Relaxed structures: Pt3V on amorphous HfO2

The learned potential PET-MAD made the oxide and the electrode by melting and quenching. DFT then relaxed the atoms toward forces of 0.1 eV/Å.

A periodic stack of oxide and electrode (Hf42O84Pt62V20), relaxed in r2SCAN:
208
Lattice="10.5 0 0 0 10.5 0 0 0 26.8955" pbc="T T T"
O 8.9 2.921 0.216
Hf 3.908 5.551 0.246
Hf 5.479 10.496 0.429
O 1.206 2.021 0.928
O 6.957 9.046 0.946
Hf 6.867 6.905 1.072
O 0.127 7.643 1.185
O 8.982 0.597 1.563
O 0.606 4.545 1.552
O 3.363 4.073 1.682
O 5.455 5.607 1.678
O 3.009 6.71 1.67
O 1.814 9.793 1.8
O 4.568 9.371 1.903
Hf 10.339 9.534 1.978
O 6.051 0.978 2.195
O 8.531 6.402 2.227
Hf 1.841 3.114 2.581
Hf 10.487 6.118 2.567
Hf 3.033 8.481 2.799
O 6.51 7.568 3.013
Hf 6.728 9.536 3.059
Hf 8.974 1.769 3.237
Hf 4.157 5.191 3.254
O 8.828 8.844 3.284
O 2.834 1.567 3.532
O 0.08 2.961 3.645
O 5.341 3.528 3.596
O 1.124 7.472 3.618
O 10.454 0.271 3.708
Hf 4.847 1.555 3.695
O 2.356 4.522 4.03
O 4.126 7.112 4.046
O 7.794 0.539 4.234
O 7.937 3.235 4.247
O 9.529 5.5 4.281
Hf 8.069 6.999 4.286
O 5.189 10.181 4.373
O 2.42 9.408 4.658
Hf 1.472 0.768 5.124
O 6.559 5.944 5.183
O 7.206 8.806 5.237
Hf 9.101 9.825 5.344
Hf 6.318 3.8 5.418
Hf 9.646 3.78 5.467
O 9.624 7.827 5.532
O 5.647 1.856 5.63
O 4.428 4.75 5.579
Hf 1.204 7.958 5.604
O 9.992 1.692 5.688
Hf 4.735 6.837 5.92
O 2.336 2.34 6.087
O 2.676 6.626 6.224
O 0.488 9.809 6.163
Hf 2.478 4.361 6.263
O 0.6 4.788 6.262
Hf 6.022 10.3 6.253
O 7.953 4.16 6.707
O 4.918 8.673 6.658
O 7.943 0.008 7.038
Pt 10.202 1.98 7.819
Pt 2.435 0.914 8.077
V 7.622 4.605 8.422
Pt 5.165 5.456 8.478
Pt 2.095 8.039 8.506
Pt 4.777 8.175 8.73
V 8.315 0.48 8.764
Pt 7.349 7.018 8.885
Pt 9.937 7.534 8.921
Pt 5.156 0.479 8.951
Pt 2.615 4.443 9.042
Pt 10.26 4.682 9.009
Pt 0.176 10.231 9.257
Pt 5.947 3.03 9.442
Pt 8.618 2.751 9.77
V 0.867 2.312 9.866
V 2.927 9.94 9.929
V 1.352 6.251 9.986
Pt 3.391 2.205 10.278
Pt 8.311 9.178 10.462
V 5.861 9.187 10.666
V 4.714 4.85 10.823
V 8.861 6.1 10.76
Pt 3.58 7.651 11.113
Pt 0.895 8.495 11.102
Pt 6.868 0.927 11.161
Pt 6.148 6.801 11.365
Pt 7.343 4.326 11.488
Pt 9.546 0.982 11.609
Pt 1.614 0.594 11.708
Pt 10.486 3.538 11.8
Pt 2.533 5.087 11.826
Pt 4.264 0.2 12.068
Pt 5.223 2.773 12.223
Pt 0.155 6.26 12.364
V 2.598 2.651 12.673
Pt 8.383 7.613 12.751
Pt 6.292 9.364 13.189
Pt 10.097 9.544 13.402
Pt 2.109 8.537 13.52
Pt 4.48 7.423 13.738
Pt 7.647 1.086 13.845
V 9.886 2.139 13.822
Pt 6.634 5.84 13.807
Pt 8.996 4.541 13.884
Pt 4.113 4.618 13.971
V 6.618 3.454 14.103
Pt 1.272 4.415 14.1
Pt 1.572 0.817 14.473
V 3.914 9.854 14.526
Pt 4.058 1.845 14.557
Pt 10.061 7.135 14.931
V 8.175 8.963 14.964
Pt 2.551 6.506 15.463
V 0.998 8.892 15.688
Pt 5.734 8.8 15.81
Pt 9.837 0.301 15.86
Pt 8.168 2.8 15.871
V 5.096 6.11 15.88
V 2.748 3.794 16.045
Pt 0.532 2.813 16.075
Pt 7.541 6.792 16.129
Pt 5.299 3.57 16.229
Pt 9.583 5.067 16.534
Pt 7.322 0.435 16.693
V 2.235 0.735 16.9
Pt 4.652 0.462 17.057
Pt 3.066 8.757 17.052
Pt 8.937 8.695 17.482
Pt 0.72 7.17 17.643
Pt 2.724 5.28 17.942
Pt 6.852 4.738 17.954
Pt 3.479 2.636 18.101
Pt 4.92 6.894 18.064
V 6.287 2.208 18.188
Pt 6.283 9.137 18.349
Pt 0.76 9.841 18.253
Pt 8.878 3.079 18.412
V 9.073 0.647 18.486
Pt 0.808 2.042 18.643
V 0.459 4.762 18.706
Pt 8.845 6.241 18.751
Hf 4.964 4.796 19.787
O 5.961 1.918 19.881
O 8.636 0.191 20.198
O 6.274 8.912 20.438
O 0.586 4.919 20.519
O 8.009 6.606 20.691
Hf 6.641 0.303 20.907
O 5.142 6.509 20.898
Hf 1.889 3.13 21.017
O 3.389 4.511 21.032
Hf 10.497 10.422 21.133
O 3.16 1.754 21.458
O 0.252 1.883 21.503
Hf 9.559 5.786 21.617
O 1.882 9.812 21.602
O 5.865 4.254 21.694
O 10.179 8.369 21.798
Hf 6.669 7.571 21.871
O 7.494 1.459 22.341
O 8.96 3.983 22.312
O 5.265 0.214 22.502
Hf 4.363 5.526 22.593
Hf 1.566 8.041 22.64
Hf 3.316 0.306 22.747
Hf 7.105 3.334 22.85
O 2.551 6.301 22.796
O 7.386 9.344 22.769
O 1.35 3.481 23.02
O 9.916 0.198 23.088
O 8.255 6.879 23.213
O 0.163 6.174 23.316
Hf 10.135 2.308 23.449
O 3.298 8.832 23.405
O 5.337 7.086 23.499
Hf 9.177 8.806 23.757
O 3.743 4.292 24.018
Hf 6.729 0.473 24.139
O 5.707 2.352 24.265
Hf 1.673 5.052 24.295
O 0.755 8.653 24.292
O 7.28 4.59 24.401
O 2.802 1.132 24.531
O 8.275 2.139 24.582
O 10.122 4.014 24.761
Hf 8.968 5.817 24.915
Hf 4.241 8.108 25.058
O 8.268 10.042 25.105
Hf 3.968 2.72 25.31
O 5.377 9.797 25.307
O 0.286 1.639 25.463
O 9.325 7.691 25.508
O 2.779 6.587 25.554
O 2.301 3.835 25.979
O 0.425 5.782 26.01
Hf 7.136 3.482 26.077
Hf 0.874 7.803 26.2
O 2.642 9.091 26.163
Hf 9.013 0.894 26.402
Hf 1.919 0.478 26.504
O 6.855 1.299 26.45
O 5.18 3.891 26.472
O 5.255 7.024 26.48
O 7.83 5.447 26.64
Hf 0.322 3.581 26.682
O 0.061 9.911 26.779
O 3.834 1.222 26.892

A periodic stack of oxide and electrode (Hf42O84Pt62V20), relaxed in r2SCAN:
208
Lattice="10.5 0 0 0 10.5 0 0 0 26.8457" pbc="T T T"
O 0.848 1.151 0.074
Hf 7.858 7.002 0.053
Hf 5.409 3.301 0.187
O 4.744 1.321 0.304
O 6.711 9.16 0.265
Hf 7.694 0.442 0.409
O 1.031 5.948 0.439
O 9.403 8.457 0.466
Hf 2.461 7.553 0.772
O 7.158 2.287 0.895
O 3.737 9.255 1.08
O 2.582 1.195 1.719
O 4.019 3.38 1.669
O 9.189 0.388 1.824
O 9.213 4.025 1.799
O 4.103 6.819 1.764
O 6.745 7.057 1.782
O 6.164 4.467 1.851
Hf 5.45 8.626 1.87
Hf 0.594 1.438 2.027
Hf 0.206 5.307 2.2
O 6.203 0.049 2.289
Hf 4.425 1.422 2.42
O 9.185 6.736 2.426
O 1.225 7.425 2.484
Hf 9.981 8.746 2.456
O 0.93 3.348 2.681
Hf 7.651 3.399 2.748
Hf 4.337 5.083 2.705
O 1.007 10.093 2.754
O 2.359 5.291 3.274
O 8.205 8.933 3.378
Hf 7.49 6.967 3.679
O 5.958 2.107 3.795
O 3.834 0.115 3.865
O 5.764 8.265 3.906
Hf 7.437 0.296 4.025
O 8.558 1.977 4.101
O 7.875 4.925 4.103
O 3.432 2.74 4.245
O 0.137 5.524 4.367
O 5.267 5.499 4.379
O 1.008 1.507 4.544
Hf 1.635 3.645 4.544
Hf 1.645 6.874 4.62
O 0.334 8.557 4.556
Hf 1.909 10.134 4.614
O 2.996 8.339 4.824
O 8.636 7.137 5.427
O 6.093 0.094 5.505
Hf 4.685 1.697 5.465
O 10.25 3.483 5.528
O 8.858 10.315 5.487
Hf 4.779 8.965 5.563
Hf 9.047 5.106 5.75
O 2.693 5.252 5.727
Hf 9.906 1.531 5.948
O 3.49 0.136 6.237
Hf 4.811 5.358 6.286
Hf 9.709 8.656 6.386
O 5.079 7.304 6.511
O 0.773 10.262 6.462
O 4.781 3.277 6.618
O 6.951 5.034 6.64
O 0.868 7.316 6.634
Pt 2.361 4.919 7.865
V 1.484 0.235 8.122
Pt 1.011 2.518 8.127
Pt 8.717 2.439 8.349
V 7.398 4.963 8.318
Pt 9.743 4.946 8.397
V 1.053 6.945 8.398
Pt 3.791 10.282 8.401
Pt 8.449 7.38 8.53
Pt 8.477 10.266 8.504
Pt 6.234 1.178 8.647
Pt 3.899 2.659 8.564
Pt 3.424 7.268 9.141
Pt 6.2 8.977 9.056
Pt 0.081 8.998 9.316
Pt 6.048 6.427 9.803
Pt 6.023 3.709 9.863
V 3.798 4.95 9.917
Pt 1.158 4.561 10.197
Pt 10.46 2.065 10.621
Pt 9.947 6.544 10.636
Pt 1.798 10.474 10.668
V 5.01 1.345 10.775
Pt 2.704 2.503 10.844
Pt 4.242 9.31 10.82
Pt 7.809 1.097 10.867
Pt 8.233 8.696 10.966
Pt 8.55 4.177 11.095
Pt 1.719 7.813 11.266
V 7.755 6.45 11.913
Pt 10.007 10.312 12.132
Pt 2.641 5.394 12.162
Pt 6.436 2.982 12.434
Pt 5.427 5.551 12.38
Pt 6.068 8.187 12.48
V 0.025 5.101 12.637
V 9.06 2.231 12.678
V 3.656 7.532 12.667
Pt 6.121 0.315 12.829
Pt 3.318 0.695 12.776
Pt 1.087 2.809 12.995
Pt 10.078 7.588 13.097
Pt 3.81 3.302 13.234
V 1.555 9.469 13.323
Pt 8.412 4.406 14.023
Pt 8.273 9.684 14.159
Pt 4.431 9.269 14.276
Pt 7.78 7.004 14.404
Pt 10.41 0.988 14.52
V 5.665 4.23 14.591
Pt 1.683 4.942 14.614
Pt 7.671 1.822 14.745
Pt 5.088 6.707 14.914
Pt 2.407 7.554 14.98
Pt 4.844 1.668 15.078
V 10.21 6.318 15.319
Pt 2.533 0.078 15.438
Pt 0.102 8.921 15.438
V 10.094 3.314 15.472
V 2.416 2.617 15.556
Pt 6.361 10.13 15.978
Pt 3.782 4.863 16.428
V 8.903 0.364 16.54
Pt 7.196 3.979 16.469
V 4.182 8.654 16.721
V 6.525 6.438 16.866
Pt 8.266 8.212 16.852
Pt 0.8 1.171 17.075
V 4.977 2.89 17.191
Pt 0.963 4.721 17.232
V 0.371 7.265 17.384
Pt 9.445 2.95 17.706
Pt 8.89 5.712 17.681
Pt 2.739 6.88 17.77
Pt 7.119 1.6 17.879
Pt 4.61 0.431 18.015
Pt 2.752 2.769 18.043
Pt 2.334 9.597 18.053
Pt 10.169 9.549 18.231
V 6.86 9.58 18.368
Pt 5.342 7.581 18.598
Pt 6.036 4.721 18.704
O 9.424 2.595 19.908
O 7.282 9.886 20.102
O 2.174 2.769 20.182
Hf 8.642 4.72 20.322
Hf 7.779 1.462 20.548
O 5.425 1.851 20.557
O 5.227 4.758 20.719
Hf 3.436 1.225 20.773
O 5.277 7.684 20.777
O 2.438 6.122 21.03
O 1.387 0.527 21.2
Hf 0.502 2.45 21.221
O 10.454 4.653 21.205
O 7.517 3.359 21.31
O 7.972 6.253 21.264
Hf 5.801 9.492 21.519
Hf 4.241 6.24 21.679
O 4.019 10.1 21.743
O 9.971 7.813 21.849
O 9.388 1.098 21.979
Hf 5.569 3.244 22.077
Hf 0.846 6.276 22.161
O 6.818 0.711 22.286
Hf 0.319 9.686 22.32
O 3.741 2.342 22.493
O 1.811 8.287 22.594
Hf 8.253 7.298 22.974
O 1.083 2.612 23.143
O 4.385 4.684 23.166
O 6.544 8.615 23.159
O 4.21 7.266 23.548
O 9.078 9.536 23.504
O 1.757 5.324 23.7
O 9.475 5.679 23.659
O 6.784 5.858 23.676
Hf 8.041 1.1 23.815
O 6.725 2.906 23.801
Hf 2.796 3.421 24.025
O 0.899 10.274 24.211
Hf 2.607 8.288 24.444
O 9.163 2.726 24.461
Hf 7.93 4.435 24.538
O 0.612 7.505 24.763
Hf 4.92 5.79 24.915
Hf 0.459 1.816 25.037
O 2.646 1.674 25.115
O 8.236 7.943 25.128
Hf 5.948 9.028 25.079
O 6.773 0.361 25.232
O 4.03 9.616 25.15
Hf 0.414 5.53 25.365
Hf 9.998 9.1 25.406
O 1.072 3.67 25.542
O 9.2 0.516 25.744
O 4.045 4.064 25.654
O 3.172 6.82 25.831
O 6.511 4.68 25.976
O 5.914 7.201 25.989
O 8.992 5.475 26.163
O 1.679 9.078 26.431
Hf 2.9 0.392 26.65

A periodic stack of oxide and electrode (Hf42O84Pt62V20), relaxed in r2SCAN:
208
Lattice="10.5 0 0 0 10.5 0 0 0 26.6681" pbc="T T T"
O 0.649 0.484 0.002
Hf 2.404 9.951 0.012
O 5.779 0.56 0.179
Hf 0.601 4.306 0.296
O 6.899 4.71 0.758
Hf 5.865 9.123 0.764
O 7.705 1.987 1.083
O 9.351 5.898 1.091
O 9.841 3.089 1.195
O 1.428 6.037 1.215
Hf 9.568 0.81 1.364
O 4.429 2.648 1.371
O 6.827 7.403 1.381
O 3.982 6.049 1.627
O 3.217 0.347 1.682
O 1.967 8.652 1.738
O 1.918 3.702 1.776
Hf 0.074 7.483 1.98
Hf 5.889 1.439 2.113
Hf 8.156 3.971 2.056
O 9.587 9.306 2.055
O 6.81 10.102 2.332
O 4.7 8.542 2.381
O 0.816 1.131 2.532
Hf 2.725 2.135 2.719
Hf 5.536 6.68 2.827
Hf 2.528 5.326 3.062
Hf 3.176 9.474 3.223
O 6.932 2.718 3.29
O 6.869 5.269 3.331
O 8.95 0.889 3.426
O 1.215 6.901 3.58
O 4.472 0.848 3.702
O 9.291 7.448 3.701
Hf 8.084 9.305 3.722
O 3.596 3.678 3.828
O 9.25 4.444 3.811
O 3.984 6.451 4.224
O 6.812 7.753 4.181
Hf 0.306 0.683 4.424
O 1.457 9.47 4.404
O 1.953 1.818 4.622
O 1.444 4.551 4.694
Hf 8.061 6.052 4.703
Hf 7.821 2.071 4.939
O 7.006 0.182 5.006
Hf 0.404 7.807 5.235
O 4.099 9.116 5.189
O 9.566 9.504 5.301
O 9.783 2.102 5.563
Hf 5.012 0.489 5.699
Hf 10.271 4.147 5.672
Hf 2.891 3.33 5.801
O 9.823 6.138 5.925
O 6.079 2.343 5.995
O 7.984 4.059 5.966
Hf 3.937 7.295 6.055
O 6.596 6.185 6.275
O 2.05 7.357 6.29
O 4.27 4.756 6.492
O 3.667 1.646 6.566
O 1.224 3.539 6.995
Hf 6.153 4.126 6.954
Pt 8.691 8.889 7.259
V 6.869 7.259 7.662
Pt 6.065 9.629 7.818
Pt 0.513 8.786 8.623
Pt 8.645 2.938 8.692
Pt 4.71 7.538 8.716
Pt 0.501 6.107 8.793
Pt 3.426 5.097 8.925
Pt 10.497 0.93 9.027
Pt 0.813 3.481 9.051
Pt 3.399 2.419 9.159
Pt 6.093 2.575 9.296
Pt 7.939 0.125 9.405
Pt 6.507 5.458 9.404
V 4.922 0.357 9.509
Pt 8.554 7.534 9.494
Pt 2.389 10.419 9.672
V 9.018 5.032 9.828
Pt 2.406 7.611 10.073
V 6.514 8.522 10.703
V 9.935 9.478 10.652
V 1.948 5.239 10.828
V 4.598 3.786 10.947
V 8.62 1.875 10.957
V 1.281 1.782 11.083
Pt 4.555 6.244 11.327
Pt 4.196 9.169 11.318
Pt 7.171 3.899 11.539
Pt 10.473 6.893 11.473
Pt 6.504 0.555 11.608
Pt 3.736 1.336 11.639
Pt 10.314 3.889 11.577
Pt 7.718 6.521 11.828
Pt 1.449 9.145 12.22
Pt 2.493 3.518 12.53
Pt 8.245 9.053 12.511
Pt 10.032 0.647 12.557
V 2.559 6.873 12.665
Pt 5.712 7.98 13.182
Pt 5.165 2.915 13.328
Pt 7.822 2.205 13.502
V 5.556 5.445 13.493
Pt 0.789 5.435 13.687
V 9.423 7.052 13.727
Pt 4.597 10.484 13.75
Pt 1.983 0.68 13.92
Pt 8.176 4.862 13.943
Pt 10.486 2.782 14.095
V 6.954 0.014 14.219
Pt 3.156 8.3 14.641
Pt 3.333 5.475 14.804
Pt 0.456 9.099 14.81
Pt 3.055 2.857 15.075
Pt 8.365 8.736 15.255
Pt 9.229 0.843 15.415
Pt 6.676 6.669 15.362
Pt 5.932 4.069 15.654
V 1.225 7.008 15.712
Pt 5.532 1.407 15.878
Pt 5.55 9.094 15.934
V 8.749 3.375 15.967
V 3.233 0.09 16.112
Pt 0.881 4.256 16.09
Pt 9.285 6.021 16.109
V 1.159 1.616 16.211
V 4.547 6.711 16.562
V 9.947 9.525 17.191
Pt 2.759 8.235 17.443
Pt 7.456 10.45 17.377
Pt 3.469 2.148 17.712
Pt 7.135 2.603 17.728
Pt 2.724 5.423 17.659
Pt 6.664 5.423 17.909
Pt 0.304 7.21 17.928
Pt 8.129 7.872 17.878
Pt 1.58 0.045 18.125
Pt 9.638 1.401 18.054
V 4.635 4.12 18.158
Pt 9.202 4.262 18.225
Pt 4.764 10.49 18.346
Pt 1.157 3.152 18.406
Pt 5.524 8.014 18.364
O 4.494 3.927 19.961
O 0.832 6.511 20.106
O 4.288 7.558 20.09
O 0.831 9.913 20.222
Hf 4.625 1.869 20.417
O 6.631 2.249 20.415
O 6.575 5.971 20.417
O 1.478 2.872 20.532
O 9.375 4.356 20.576
Hf 7.453 4.198 21.03
Hf 0.82 4.698 20.998
Hf 0.365 8.14 21.04
O 8.892 8.236 20.952
Hf 0.596 1.145 21.13
Hf 4.442 5.746 21.114
O 6.201 9.65 21.228
O 3.235 0.543 21.311
Hf 7.084 7.786 21.418
Hf 4.083 9.118 21.426
O 9.211 1.013 21.598
O 2.68 5.223 22.001
Hf 7.234 1.04 22.091
O 2.188 8.538 22.121
O 5.557 4.593 22.316
O 5.164 1.568 22.41
O 4.992 7.294 22.381
O 8.005 5.564 22.636
O 7.581 2.962 22.739
O 0.072 7.272 22.907
O 1.386 1.454 22.974
O 0.412 4.439 22.959
O 7.162 8.185 23.352
O 4.416 9.603 23.45
Hf 3.441 1.031 23.496
Hf 9.602 5.759 23.941
O 7.293 0.329 24.011
O 3.479 3.106 23.967
Hf 6.68 4.415 23.96
Hf 2.232 4.687 24.038
Hf 1.423 8.321 24.056
O 10.203 9.739 24.08
Hf 5.187 7.88 24.328
O 3.072 6.875 24.441
O 2.13 10.123 24.559
Hf 8.397 9.144 24.718
Hf 0.4 1.243 24.788
O 5.93 6.019 25.01
O 9.168 2.007 25.131
O 8.344 4.761 25.153
O 0.748 5.601 25.243
O 5.973 2.952 25.266
O 9.028 7.286 25.252
O 1.228 3.051 25.465
O 3.474 1.161 25.671
Hf 7.365 1.467 25.733
O 6.652 8.384 25.735
O 3.157 4.778 26
Hf 4.121 2.973 26.066
O 1.431 8.152 26.09
O 4.122 8.49 26.334
O 8.428 10.281 26.445
Hf 7.579 6.3 26.475
Hf 2.897 6.737 26.624

A periodic stack of oxide and electrode (Hf42O84Pt62V20), relaxed in r2SCAN:
208
Lattice="10.5 0 0 0 10.5 0 0 0 26.6892" pbc="T T T"
O 9.366 8.358 0.11
Hf 3.493 7.136 0.192
O 1.761 1.496 0.49
Hf 7.679 7.136 0.501
O 9.447 5.977 0.884
O 9.675 3.02 1.028
O 7.53 10.221 0.987
O 5.032 3.04 1.208
O 1.765 6.526 1.214
O 3.515 8.942 1.265
O 4.33 5.622 1.382
Hf 7.796 1.813 1.46
O 5.921 7.808 1.468
O 7.075 5.389 1.6
O 1.02 9.588 1.642
Hf 5.419 9.877 1.627
Hf 9.534 9.537 1.928
O 3.741 1.045 2.051
Hf 9.187 4.584 2.233
O 8.368 7.91 2.472
O 9.118 0.851 2.702
O 6.235 1.085 2.787
O 7.801 3.235 2.835
Hf 5.616 6.136 2.86
Hf 2.503 10.187 2.907
Hf 2.139 5.698 3.038
Hf 4.479 2.745 3.137
O 2.752 3.683 3.161
O 0.369 4.567 3.383
O 3.771 6.702 3.641
O 4.702 9.665 3.593
O 1.492 1.169 3.797
O 5.718 4.316 3.912
O 9.945 9.299 4.005
O 0.966 6.986 4.131
O 8.606 5.468 4.193
O 6.188 7.377 4.402
Hf 8.144 7.968 4.436
Hf 1.238 2.9 4.686
O 2.437 9.083 4.672
Hf 9.165 0.732 4.758
O 9.715 2.7 4.764
Hf 5.832 0.479 4.869
O 4.424 1.828 4.87
Hf 7.493 3.761 4.854
O 7.575 9.81 4.858
Hf 4.273 8.121 5.012
O 7.357 1.803 5.315
O 2.036 4.87 5.274
Hf 10.429 5.749 5.309
Hf 0.733 8.736 5.736
O 9.447 7.472 5.846
O 10.451 0.074 6.145
O 5.064 9.613 6.232
O 7.214 4.839 6.5
O 4.061 6.87 6.48
O 0.049 4.27 6.702
O 1.136 6.906 6.861
Hf 2.73 5.58 7.05
Pt 1.413 1.427 7.155
V 4.573 9.347 7.987
V 0.491 3.34 8.123
V 7.147 4.743 8.237
Pt 2.076 9.614 8.23
Pt 3.021 3.127 8.304
Pt 6.856 0.092 8.827
V 0.833 7.462 8.828
Pt 8.955 8.191 8.948
Pt 8.718 2.963 9.044
Pt 4.162 0.82 9.068
Pt 6.096 2.729 9.084
Pt 9.578 0.245 9.197
Pt 4.851 5.116 9.2
Pt 9.556 5.502 9.162
Pt 6.086 7.964 9.164
Pt 3.369 7.34 9.344
Pt 1.67 5.115 9.527
Pt 7.378 5.924 10.401
V 7.937 1.278 10.778
Pt 0.041 2.323 10.844
Pt 1.364 9.062 10.787
Pt 2.433 0.982 11.029
Pt 3.439 3.414 11.082
V 9.331 9.19 11.185
Pt 4.157 9.315 11.166
Pt 6.929 9.35 11.292
Pt 5.505 1.324 11.373
V 5.809 4.001 11.361
Pt 10.424 6.874 11.382
V 9.22 4.385 11.495
Pt 5.249 6.79 11.611
V 2.597 6.836 11.68
Pt 1.233 4.579 12.145
Pt 0.387 0.362 12.69
Pt 7.544 2.813 12.708
Pt 7.165 5.469 13.013
Pt 8.265 0.255 13.163
V 2.188 2.423 13.223
V 2.911 10.32 13.227
Pt 3.787 5.262 13.276
Pt 1.378 8.268 13.355
Pt 4.656 2.706 13.502
Pt 6.689 8.052 13.593
Pt 10.225 2.864 13.747
Pt 9.725 5.616 13.724
Pt 4.01 7.981 13.684
Pt 5.438 0.048 13.773
Pt 9.304 8.344 13.811
Pt 1.694 4.661 14.863
V 0.651 0.532 15.083
Pt 8.082 3.952 15.203
Pt 5.611 4.767 15.223
V 7.335 9.683 15.347
Pt 3.173 1.153 15.435
V 8.071 6.651 15.399
Pt 8.826 1.353 15.552
Pt 0.614 7.127 15.62
V 3.226 6.474 15.682
Pt 2.53 9.07 15.674
Pt 5.961 1.964 15.792
V 3.642 3.526 15.831
Pt 5.584 7.325 15.95
V 10.095 4.814 16.223
Pt 9.83 9.405 16.428
Pt 1.015 2.649 16.482
Pt 5.143 9.935 16.571
Pt 7.285 5.486 17.499
Pt 7.538 8.173 17.53
Pt 4.517 5.335 17.643
Pt 1.392 0.198 17.676
Pt 7.63 0.273 17.743
Pt 7.618 2.885 17.69
Pt 1.783 5.689 17.736
Pt 9.705 6.736 17.929
Pt 3.628 7.861 17.921
V 9.864 1.528 18.053
Pt 3.466 2.871 18.143
V 1.223 8.28 18.083
V 5.467 1.5 18.322
Pt 9.927 4.079 18.429
Pt 3.749 10.44 18.76
O 9.914 1.402 19.809
O 0.963 8.456 19.956
O 5.792 1.508 20.214
Hf 4.038 5.998 20.215
O 3.243 3.141 20.4
Hf 0.841 10.414 20.524
Hf 7.918 1.141 20.553
Hf 0.297 6.565 20.608
O 7.816 3.186 20.668
O 2.199 5.572 20.756
O 4.479 7.784 20.845
O 2.923 0.201 20.942
O 5.425 4.741 20.927
O 6.853 9.73 20.975
O 9.003 7.116 21.298
Hf 4.807 9.653 21.349
O 9.363 10.117 21.337
O 10.312 4.713 21.438
Hf 1.636 3.67 21.525
Hf 4.851 2.739 21.551
Hf 7.373 4.743 21.75
O 0.879 1.78 21.945
Hf 7.965 8.572 22.207
O 8.094 1.477 22.59
O 0.972 6.972 22.583
O 1.065 9.904 22.594
O 6.991 6.615 22.747
O 4.821 0.857 22.771
O 3.251 2.887 22.899
O 6.153 3.54 22.954
Hf 2.572 0.748 23.082
O 3.514 9.32 23.113
Hf 9.937 0.717 23.151
O 6.04 8.855 23.225
O 3.93 6.303 23.289
O 8.458 4.29 23.427
O 1.488 4.418 23.389
Hf 10.181 5.336 23.548
Hf 2.435 7.672 23.712
O 8.955 9.518 23.824
Hf 7.429 2.582 24.278
Hf 5.797 6.967 24.323
Hf 3.289 4.474 24.457
O 0.961 0.984 24.601
O 9.754 6.926 24.601
Hf 5.084 10.099 24.612
O 9.363 2.116 24.693
O 6.895 0.646 24.834
O 3.276 0.55 25.077
O 4.829 3.191 25.317
O 2.22 6.204 25.293
O 4.317 8.234 25.285
O 0.008 4.654 25.518
O 1.546 8.452 25.537
O 4.603 5.7 25.618
O 6.906 8.405 25.644
O 7.033 5.879 25.695
Hf 8.248 9.872 25.657
O 2.339 3.401 25.855
Hf 0.325 2.729 26.044
Hf 0.308 6.67 26.222
Hf 1.286 10.282 26.301
O 7.301 2.957 26.4
O 5.122 0.357 26.624
O 9.854 0.33 26.651
Hf 3.722 1.939 26.667
Hf 5.835 4.45 26.682
